Relaxed surfaces of Sc2O2Pb (I4/mmm)

Miller indices refer to the conventional cell with roughly a = 3.6 Å, c = 12.9 Å. A slab's termination, or an adsorbate's site, needn't be the most stable one. Unless it was free, the lattice is the bulk crystal's, which may come from another functional.

A (103) slab (12 O, 6 Pb and 12 Sc atoms), relaxed in r2SCAN:
30
Lattice="3.6058 0 0 -1.8029 8.6221 0 0 0 30.3446" pbc="T T F"
O 1.803 2.6 7.31
Sc 0 3.342 7.952
Pb 1.803 6.278 8.182
Sc 1.803 0.757 8.311
O 0 1.513 8.838
O 1.803 0.45 10.301
Pb 1.803 4.198 10.835
Sc 0 1.214 10.956
Sc 0 7.126 11.073
O 1.803 7.914 11.69
O 0 6.721 13.076
Sc 1.803 7.507 13.725
Pb 1.803 1.852 13.777
Sc 0 4.801 13.849
O 1.803 5.576 14.463
O 0 4.456 15.881
Sc 1.803 5.231 16.496
Sc 0 2.525 16.62
Pb 0 8.18 16.568
O 1.803 3.311 17.269
O 0 2.118 18.655
Sc 1.803 2.906 19.271
Sc 0 0.196 19.389
Pb 0 5.834 19.509
O 1.803 0.96 20.044
O 1.803 8.519 21.507
Sc 1.803 0.653 22.034
Pb 0 3.754 22.163
Sc 1.803 6.691 22.393
O 0 7.432 23.035

A (001) slab (4 O, 2 Pb and 4 Sc atoms), relaxed in r2SCAN with the first 4 atoms held:
10
Lattice="3.6058 0 0 0 3.6058 0 0 0 25.9703" pbc="T T F"
O 1.803 0 10.807
O 0 1.803 10.807
Sc 0 0 11.806
Pb 1.803 1.803 14.165
Pb 0 0 7.244
Sc 1.803 1.803 9.816
Sc 0 0 16.339
O 1.803 0 17.452
O 0 1.803 17.452
Sc 1.803 1.803 18.294
